Relaxed structures from a DFT study of As on N's site at the threading edge (a-type) dislocation in GaN (P63mc)

They can include metastable forms and reference structures, such as a clean host or a free molecule. Learned potentials proposed many of the starting structures, and made any amorphous part.

The defect in the dipole's cell (AsGa340N339, charge +2, net moment 2 μB), relaxed in r2SCAN:
680
Lattice="27.1054 0 -0.0001 1.511 27.6512 -0.0001 0 0 10.3674" pbc="T T T"
Ga 2.559 1.935 0
Ga 9.422 1.946 0
Ga 4.125 4.727 0.004
Ga 7.863 4.745 0.004
Ga 1.947 7.352 0.001
Ga 10.042 7.401 0
Ga 24.166 9.848 0
Ga 27.194 10.044 0
Ga 11.896 10.131 -0.001
Ga 19.518 12.537 0.002
Ga 22.58 12.559 0.002
Ga 16.495 12.688 -0.001
Ga 25.589 12.761 0
Ga 4.451 13.271 0
Ga 7.517 13.293 -0.001
Ga 21.038 15.246 0.007
Ga 18.049 15.412 0.003
Ga 24.022 15.457 0.003
Ga 15.074 15.655 0
Ga 26.985 15.761 0
Ga 12.078 15.86 0
Ga 2.897 15.973 0.001
Ga 9.048 16.016 0
Ga 5.97 16.058 0
Ga 19.64 18.075 0.02
Ga 22.422 18.094 0.02
Ga 16.72 18.405 0.005
Ga 25.339 18.468 0.006
Ga 13.693 18.599 0.002
Ga 1.278 18.679 0.003
Ga 10.621 18.745 0
Ga 4.381 18.795 0
Ga 7.507 18.816 0
Ga 18.803 21.139 0.007
Ga 23.256 21.164 0.008
Ga 15.549 21.283 0.002
Ga 26.524 21.331 0.003
Ga 15.925 26.671 0.003
Ga 26.155 26.676 0.003
Ga 2.452 26.847 -0.001
Ga 12.543 26.843 -0.001
N 17.976 9.814 1.943
N 21.079 9.777 1.942
N 24.174 9.857 1.943
N 14.902 9.953 1.945
N 11.872 10.142 1.945
N 27.217 10.052 1.943
N 3.038 10.375 1.928
N 8.941 10.419 1.928
N 5.988 10.655 1.905
N 19.526 12.557 1.936
N 22.574 12.578 1.936
N 16.502 12.701 1.94
N 25.584 12.771 1.938
N 13.505 12.908 1.942
N 1.439 13.061 1.937
N 10.532 13.134 1.937
N 4.438 13.295 1.93
N 7.527 13.317 1.93
N 21.037 15.289 1.925
N 18.047 15.423 1.934
N 24.023 15.467 1.934
N 15.077 15.669 1.942
N 26.981 15.767 1.94
N 12.085 15.874 1.941
N 2.888 15.987 1.938
N 9.058 16.031 1.938
N 5.971 16.069 1.938
N 19.572 18.106 1.922
N 22.488 18.124 1.922
N 16.672 18.403 1.94
N 25.385 18.46 1.938
N 13.675 18.611 1.944
N 1.294 18.686 1.943
N 4.388 18.8 1.943
N 7.51 18.821 1.943
N 10.618 18.755 1.943
N 18.506 21.074 1.931
N 23.548 21.098 1.932
N 12.298 21.446 1.95
N 2.695 21.483 1.95
N 19.521 1.544 1.962
N 16.171 1.612 1.96
N 22.878 1.599 1.96
N 26.261 1.735 1.962
N 12.807 1.754 1.963
N 2.566 1.916 1.967
N 9.415 1.931 1.967
N 5.995 2.091 1.975
N 17.877 4.284 1.956
N 21.168 4.27 1.956
N 24.483 4.345 1.958
N 14.575 4.381 1.958
N 0.738 4.498 1.962
N 11.235 4.538 1.963
N 4.172 4.711 1.975
N 7.814 4.731 1.976
N 19.524 7.01 1.95
N 22.738 7.032 1.951
N 16.318 7.076 1.951
N 25.964 7.147 1.953
N 13.111 7.215 1.954
N 2.105 7.359 1.959
N 9.88 7.411 1.96
N 5.215 7.797 1.966
N 6.778 7.809 1.967
N 15.457 21.287 1.952
N 26.613 21.33 1.952
N 9.109 21.538 1.95
N 5.903 21.552 1.95
As 21.028 23.438 2.01
N 17.394 23.89 1.961
N 24.674 23.907 1.961
N 14.088 24.072 1.956
N 28.002 24.091 1.956
N 4.214 24.229 1.957
N 10.791 24.216 1.957
N 7.506 24.273 1.957
N 19.319 26.516 1.967
N 22.745 26.516 1.966
N 15.921 26.648 1.965
N 26.16 26.649 1.965
N 2.455 26.823 1.962
N 12.541 26.823 1.962
N 5.835 26.973 1.965
N 9.175 26.973 1.965
Ga 19.904 19.936 2.498
Ga 22.152 19.954 2.498
Ga 17.826 0.718 2.585
Ga 21.215 0.717 2.585
Ga 14.459 0.838 2.59
Ga 24.597 0.836 2.59
Ga 0.895 1.006 2.592
Ga 11.077 1.009 2.592
Ga 4.31 1.171 2.591
Ga 7.678 1.173 2.591
Ga 19.52 3.393 2.588
Ga 22.839 3.44 2.589
Ga 16.208 3.455 2.589
Ga 12.877 3.593 2.59
Ga 26.19 3.57 2.591
Ga 2.485 3.751 2.595
Ga 9.497 3.769 2.595
Ga 5.995 3.962 2.597
Ga 17.906 6.126 2.589
Ga 21.136 6.111 2.589
Ga 14.681 6.221 2.589
Ga 24.378 6.181 2.589
Ga 0.531 6.33 2.586
Ga 11.447 6.375 2.586
Ga 3.825 6.527 2.588
Ga 8.169 6.549 2.589
Ga 19.519 8.847 2.591
Ga 16.4 8.915 2.592
Ga 22.651 8.867 2.592
Ga 25.759 8.98 2.594
Ga 13.322 9.057 2.593
Ga 1.701 9.185 2.596
Ga 10.292 9.245 2.595
Ga 4.612 9.556 2.578
Ga 7.379 9.574 2.577
Ga 17.978 11.643 2.592
Ga 21.057 11.602 2.592
Ga 24.133 11.685 2.592
Ga 14.943 11.794 2.592
Ga 27.154 11.893 2.591
Ga 11.944 11.994 2.591
Ga 3.01 12.2 2.59
Ga 8.973 12.246 2.59
Ga 5.989 12.417 2.589
Ga 19.51 14.368 2.592
Ga 22.576 14.389 2.592
Ga 16.495 14.529 2.591
Ga 25.586 14.599 2.591
Ga 13.517 14.754 2.59
Ga 1.446 14.891 2.591
Ga 10.527 14.968 2.59
Ga 4.45 15.102 2.593
Ga 7.508 15.124 2.592
Ga 21.036 17.08 2.581
Ga 18.049 17.236 2.591
Ga 24.021 17.278 2.591
Ga 15.108 17.507 2.592
Ga 26.96 17.596 2.593
Ga 12.104 17.711 2.59
Ga 2.872 17.809 2.592
Ga 5.956 17.891 2.591
Ga 9.05 17.855 2.591
Ga 16.917 20.209 2.592
Ga 25.147 20.26 2.593
Ga 13.826 20.442 2.587
Ga 1.148 20.509 2.588
Ga 4.32 20.626 2.588
Ga 7.504 20.649 2.588
Ga 10.679 20.585 2.587
Ga 15.674 23.118 2.584
Ga 26.402 23.156 2.585
Ga 2.592 23.313 2.587
Ga 12.401 23.279 2.587
Ga 5.872 23.385 2.588
Ga 9.136 23.372 2.587
Ga 17.576 25.732 2.587
Ga 21.031 25.72 2.636
Ga 24.495 25.745 2.588
Ga 14.187 25.905 2.59
Ga 27.904 25.921 2.59
Ga 4.176 26.066 2.589
Ga 7.506 26.113 2.589
Ga 10.828 26.055 2.589
Ga 18.844 22.82 2.695
Ga 23.218 22.843 2.694
N 19.519 3.403 4.55
N 16.21 3.465 4.55
N 22.836 3.453 4.55
N 17.909 6.13 4.542
N 21.131 6.117 4.542
N 14.699 6.221 4.542
N 24.359 6.187 4.542
N 0.467 6.324 4.539
N 11.514 6.364 4.539
N 3.629 6.502 4.533
N 8.367 6.522 4.533
N 19.516 8.842 4.535
N 16.399 8.905 4.535
N 22.648 8.863 4.535
N 13.332 9.041 4.535
N 25.751 8.968 4.534
N 1.68 9.165 4.534
N 10.316 9.221 4.535
N 4.564 9.555 4.503
N 7.431 9.575 4.503
N 17.967 11.628 4.531
N 21.058 11.592 4.531
N 24.144 11.67 4.53
N 14.935 11.778 4.533
N 27.165 11.877 4.532
N 11.935 11.972 4.535
N 3.013 12.189 4.523
N 8.972 12.233 4.523
N 5.99 12.39 4.511
N 19.499 14.344 4.523
N 22.59 14.365 4.523
N 16.492 14.522 4.53
N 25.593 14.592 4.53
N 13.511 14.738 4.535
N 1.451 14.882 4.53
N 10.519 14.953 4.531
N 4.455 15.086 4.526
N 7.501 15.108 4.526
N 21.039 17.009 4.5
N 18.082 17.241 4.523
N 23.993 17.285 4.523
N 15.138 17.505 4.538
N 26.931 17.599 4.536
N 12.113 17.701 4.537
N 2.862 17.802 4.535
N 9.047 17.846 4.535
N 5.951 17.884 4.534
N 20.243 19.861 4.55
N 21.817 19.873 4.549
N 13.887 20.442 4.547
N 28.194 20.513 4.546
N 4.301 20.631 4.543
N 10.695 20.585 4.544
N 7.502 20.653 4.542
N 5.867 23.399 4.548
N 9.139 23.385 4.549
N 17.836 0.715 4.554
N 21.206 0.716 4.554
N 14.461 0.86 4.554
N 24.595 0.862 4.554
N 0.896 1.038 4.556
N 11.076 1.036 4.556
N 4.316 1.209 4.562
N 7.672 1.208 4.562
N 12.88 3.609 4.552
N 26.186 3.592 4.551
N 2.482 3.778 4.561
N 9.5 3.792 4.561
N 5.995 4.032 4.577
N 17.106 20.233 4.552
N 24.962 20.288 4.551
N 19.099 22.919 4.639
N 22.967 22.942 4.638
N 15.738 23.125 4.554
N 26.341 23.167 4.554
N 2.573 23.328 4.551
N 12.419 23.29 4.551
N 21.032 25.629 4.613
N 17.583 25.745 4.555
N 24.488 25.762 4.554
N 14.192 25.923 4.555
N 27.897 25.944 4.555
N 4.176 26.094 4.555
N 7.505 26.136 4.554
N 10.826 26.079 4.555
Ga 16.178 1.626 5.182
Ga 19.52 1.56 5.178
Ga 22.87 1.616 5.182
Ga 12.811 1.775 5.182
Ga 26.256 1.76 5.182
Ga 2.561 1.938 5.182
Ga 9.421 1.949 5.182
Ga 5.995 2.114 5.183
Ga 17.879 4.296 5.178
Ga 21.164 4.284 5.179
Ga 14.586 4.39 5.179
Ga 24.471 4.359 5.179
Ga 0.715 4.506 5.18
Ga 11.258 4.542 5.18
Ga 4.133 4.716 5.193
Ga 7.854 4.734 5.193
Ga 19.522 7.013 5.179
Ga 22.723 7.035 5.179
Ga 16.33 7.075 5.178
Ga 25.917 7.146 5.178
Ga 13.16 7.211 5.177
Ga 1.946 7.349 5.181
Ga 10.042 7.4 5.181
Ga 4.799 7.803 5.171
Ga 7.197 7.823 5.172
Ga 17.972 9.803 5.182
Ga 21.075 9.768 5.182
Ga 24.169 9.847 5.183
Ga 14.908 9.941 5.182
Ga 27.198 10.043 5.184
Ga 11.893 10.13 5.184
Ga 3.007 10.388 5.184
Ga 8.977 10.431 5.183
Ga 5.991 10.624 5.182
Ga 19.518 12.535 5.184
Ga 22.581 12.557 5.184
Ga 16.494 12.687 5.182
Ga 25.591 12.759 5.183
Ga 13.499 12.891 5.182
Ga 1.446 13.056 5.182
Ga 10.528 13.126 5.182
Ga 4.45 13.281 5.185
Ga 7.519 13.303 5.185
Ga 21.038 15.245 5.182
Ga 18.05 15.412 5.182
Ga 24.021 15.457 5.182
Ga 15.073 15.654 5.184
Ga 26.986 15.759 5.184
Ga 12.078 15.859 5.184
Ga 2.897 15.976 5.185
Ga 9.049 16.019 5.185
Ga 5.971 16.062 5.184
Ga 19.646 18.091 5.167
Ga 22.417 18.109 5.168
Ga 16.718 18.402 5.19
Ga 25.342 18.464 5.191
Ga 13.691 18.598 5.185
Ga 1.279 18.679 5.187
Ga 10.62 18.746 5.185
Ga 4.382 18.796 5.185
Ga 7.508 18.817 5.184
Ga 18.816 21.084 5.196
Ga 23.242 21.108 5.195
Ga 15.549 21.284 5.179
Ga 26.525 21.332 5.18
Ga 12.325 21.446 5.182
Ga 2.668 21.488 5.182
Ga 9.114 21.542 5.182
Ga 5.896 21.558 5.182
Ga 21.032 23.722 5.164
Ga 17.456 23.913 5.208
Ga 24.614 23.933 5.208
Ga 14.112 24.082 5.185
Ga 27.979 24.107 5.185
Ga 4.209 24.246 5.182
Ga 10.796 24.229 5.182
Ga 7.506 24.286 5.182
Ga 19.315 26.517 5.186
Ga 22.749 26.52 5.186
Ga 15.922 26.673 5.182
Ga 26.158 26.678 5.183
Ga 2.454 26.849 5.183
Ga 12.542 26.844 5.183
Ga 5.838 26.994 5.182
Ga 9.172 26.992 5.182
N 19.521 1.531 7.144
N 16.183 1.595 7.147
N 22.866 1.582 7.146
N 26.258 1.732 7.146
N 12.81 1.751 7.146
N 2.565 1.913 7.149
N 9.417 1.928 7.149
N 17.879 4.279 7.14
N 21.166 4.265 7.14
N 24.479 4.339 7.142
N 14.579 4.375 7.142
N 0.737 4.498 7.147
N 11.236 4.538 7.148
N 19.524 7.008 7.134
N 22.737 7.03 7.134
N 16.318 7.074 7.135
N 25.963 7.145 7.136
N 13.112 7.214 7.137
N 2.103 7.361 7.134
N 9.881 7.413 7.135
N 5.208 7.796 7.117
N 6.785 7.807 7.117
N 17.975 9.812 7.127
N 21.079 9.775 7.126
N 24.174 9.855 7.126
N 14.903 9.953 7.128
N 11.873 10.143 7.128
N 27.216 10.053 7.126
N 3.038 10.376 7.109
N 8.941 10.419 7.109
N 5.988 10.652 7.094
N 19.525 12.552 7.119
N 22.575 12.574 7.119
N 16.504 12.703 7.123
N 25.582 12.774 7.122
N 13.508 12.912 7.126
N 1.436 13.065 7.12
N 10.533 13.135 7.12
N 4.438 13.294 7.114
N 7.527 13.316 7.115
N 21.037 15.272 7.104
N 18.052 15.426 7.116
N 24.017 15.47 7.115
N 15.084 15.679 7.127
N 26.972 15.778 7.124
N 12.088 15.877 7.125
N 2.885 15.989 7.122
N 9.059 16.031 7.123
N 5.97 16.069 7.122
N 19.594 18.091 7.096
N 22.464 18.111 7.096
N 16.698 18.429 7.129
N 25.358 18.487 7.128
N 13.685 18.616 7.127
N 1.284 18.692 7.126
N 4.383 18.8 7.127
N 7.51 18.821 7.127
N 10.623 18.756 7.127
N 18.629 21.11 7.126
N 23.427 21.133 7.125
N 15.49 21.297 7.132
N 26.581 21.339 7.131
N 12.312 21.446 7.134
N 2.682 21.482 7.134
N 9.112 21.537 7.134
N 5.9 21.551 7.134
N 21.031 23.64 7.15
N 14.115 24.065 7.145
N 27.976 24.085 7.145
N 4.207 24.226 7.142
N 10.799 24.213 7.142
N 7.507 24.271 7.142
N 19.323 26.473 7.146
N 22.741 26.473 7.146
N 15.926 26.642 7.148
N 26.154 26.643 7.147
N 2.451 26.819 7.146
N 12.545 26.819 7.146
N 5.834 26.971 7.148
N 9.177 26.971 7.149
N 5.994 2.091 7.159
N 4.172 4.708 7.161
N 7.814 4.728 7.162
N 17.465 23.891 7.156
N 24.605 23.907 7.156
Ga 19.1 22.92 7.722
Ga 22.963 22.94 7.722
Ga 21.031 25.591 7.708
Ga 17.842 0.687 7.773
Ga 21.2 0.686 7.774
Ga 14.463 0.833 7.774
Ga 24.593 0.831 7.774
Ga 0.892 1.002 7.776
Ga 11.08 1.006 7.776
Ga 4.309 1.17 7.776
Ga 7.679 1.171 7.775
Ga 16.213 3.444 7.773
Ga 19.52 3.383 7.771
Ga 22.834 3.429 7.773
Ga 12.879 3.59 7.775
Ga 26.187 3.567 7.776
Ga 2.481 3.745 7.784
Ga 9.501 3.763 7.784
Ga 5.995 3.96 7.79
Ga 17.907 6.123 7.773
Ga 21.135 6.107 7.773
Ga 14.683 6.218 7.773
Ga 24.376 6.178 7.773
Ga 0.527 6.329 7.776
Ga 11.451 6.375 7.776
Ga 3.797 6.512 7.789
Ga 8.195 6.534 7.79
Ga 19.519 8.845 7.775
Ga 16.4 8.914 7.776
Ga 22.651 8.865 7.776
Ga 25.758 8.979 7.778
Ga 13.323 9.057 7.778
Ga 1.698 9.187 7.784
Ga 10.294 9.247 7.784
Ga 4.606 9.571 7.792
Ga 7.384 9.59 7.791
Ga 17.977 11.64 7.776
Ga 21.057 11.599 7.776
Ga 24.133 11.683 7.777
Ga 14.944 11.795 7.775
Ga 27.152 11.895 7.776
Ga 11.946 11.996 7.775
Ga 3.006 12.204 7.778
Ga 8.976 12.248 7.778
Ga 5.989 12.419 7.782
Ga 19.508 14.359 7.777
Ga 22.578 14.38 7.777
Ga 16.497 14.531 7.774
Ga 25.584 14.601 7.774
Ga 13.522 14.76 7.774
Ga 1.44 14.897 7.775
Ga 10.529 14.97 7.775
Ga 4.447 15.103 7.778
Ga 7.508 15.125 7.777
Ga 21.036 17.041 7.774
Ga 18.048 17.23 7.775
Ga 24.022 17.274 7.775
Ga 15.122 17.521 7.776
Ga 26.944 17.611 7.777
Ga 12.111 17.715 7.774
Ga 2.865 17.813 7.776
Ga 5.954 17.892 7.775
Ga 9.052 17.857 7.775
Ga 19.826 19.841 7.776
Ga 22.231 19.862 7.775
Ga 16.956 20.25 7.776
Ga 25.107 20.303 7.776
Ga 13.846 20.447 7.77
Ga 1.128 20.515 7.771
Ga 4.313 20.628 7.771
Ga 7.504 20.65 7.772
Ga 10.686 20.586 7.771
Ga 15.725 23.121 7.776
Ga 26.353 23.159 7.776
Ga 2.579 23.312 7.771
Ga 12.416 23.279 7.771
Ga 5.869 23.384 7.771
Ga 9.139 23.371 7.771
Ga 17.579 25.73 7.78
Ga 24.492 25.743 7.78
Ga 14.192 25.901 7.774
Ga 27.898 25.918 7.774
Ga 4.173 26.064 7.773
Ga 7.506 26.112 7.773
Ga 10.83 26.054 7.773
N 17.84 0.707 9.739
N 21.201 0.709 9.739
N 14.463 0.856 9.737
N 24.593 0.859 9.737
N 0.893 1.035 9.74
N 11.078 1.033 9.74
N 4.315 1.207 9.745
N 7.673 1.207 9.745
N 19.519 3.402 9.732
N 22.834 3.45 9.732
N 16.212 3.462 9.733
N 12.883 3.607 9.735
N 26.183 3.59 9.735
N 2.476 3.77 9.746
N 9.506 3.783 9.746
N 17.91 6.129 9.725
N 21.13 6.116 9.725
N 14.705 6.22 9.725
N 24.354 6.186 9.725
N 0.455 6.326 9.725
N 11.526 6.366 9.726
N 3.571 6.494 9.711
N 8.428 6.514 9.712
N 19.516 8.842 9.719
N 16.401 8.906 9.719
N 22.646 8.863 9.719
N 13.337 9.041 9.719
N 25.746 8.969 9.718
N 1.667 9.166 9.718
N 10.328 9.221 9.719
N 4.542 9.536 9.694
N 7.451 9.553 9.694
N 17.968 11.629 9.715
N 21.057 11.593 9.714
N 24.142 11.672 9.714
N 14.936 11.78 9.717
N 27.161 11.879 9.716
N 11.939 11.974 9.718
N 3.007 12.19 9.708
N 8.977 12.232 9.709
N 5.99 12.372 9.699
N 19.5 14.347 9.707
N 22.589 14.368 9.707
N 16.492 14.523 9.713
N 25.592 14.594 9.712
N 13.513 14.74 9.718
N 1.448 14.884 9.713
N 10.52 14.954 9.715
N 4.455 15.081 9.71
N 7.5 15.103 9.711
N 21.038 17.015 9.687
N 18.084 17.243 9.702
N 23.99 17.287 9.701
N 15.141 17.509 9.719
N 26.927 17.603 9.717
N 12.115 17.702 9.72
N 2.861 17.801 9.718
N 9.047 17.845 9.718
N 5.95 17.883 9.718
N 20.238 19.866 9.723
N 21.822 19.878 9.723
N 17.117 20.242 9.726
N 24.95 20.297 9.726
N 13.892 20.443 9.728
N 28.19 20.514 9.727
N 4.299 20.63 9.726
N 10.697 20.585 9.726
N 7.502 20.652 9.725
N 19.141 22.928 9.665
N 22.925 22.949 9.665
N 15.751 23.123 9.74
N 26.328 23.165 9.739
N 2.57 23.327 9.733
N 12.423 23.29 9.733
N 5.866 23.399 9.732
N 9.139 23.384 9.732
N 21.032 25.619 9.671
N 17.592 25.745 9.748
N 24.479 25.762 9.747
N 14.196 25.922 9.738
N 27.893 25.943 9.738
N 4.175 26.093 9.738
N 7.505 26.135 9.737
N 10.827 26.078 9.738
N 5.995 4.029 9.762
Ga 21.031 23.701 10.076
Ga 4.883 7.718 10.283
Ga 7.114 7.735 10.284
Ga 16.18 1.622 10.362
Ga 19.52 1.561 10.363
Ga 22.868 1.612 10.362
Ga 12.812 1.773 10.365
Ga 26.255 1.759 10.366
Ga 5.995 2.116 10.366
Ga 17.88 4.296 10.362
Ga 21.163 4.284 10.362
Ga 14.588 4.389 10.361
Ga 24.469 4.358 10.362
Ga 0.713 4.508 10.362
Ga 11.26 4.544 10.361
Ga 19.522 7.013 10.362
Ga 22.721 7.035 10.362
Ga 16.332 7.075 10.362
Ga 25.912 7.147 10.362
Ga 13.165 7.211 10.361
Ga 17.973 9.804 10.366
Ga 21.074 9.769 10.366
Ga 14.91 9.942 10.365
Ga 3.009 10.378 10.365
Ga 8.974 10.421 10.365
Ga 5.99 10.584 10.355
Ga 13.5 12.892 10.365
Ga 1.444 13.056 10.366
Ga 10.528 13.125 10.366
Ga 12.326 21.446 10.365
Ga 2.667 21.488 10.365
Ga 9.114 21.541 10.365
Ga 5.896 21.558 10.365
Ga 17.489 23.901 10.354
Ga 24.581 23.922 10.354
Ga 14.116 24.082 10.364
Ga 27.974 24.107 10.365
Ga 4.208 24.245 10.365
Ga 10.797 24.228 10.365
Ga 7.506 24.285 10.365
Ga 19.341 26.502 10.358
Ga 22.723 26.505 10.358
Ga 5.837 26.994 10.366
Ga 9.172 26.992 10.365
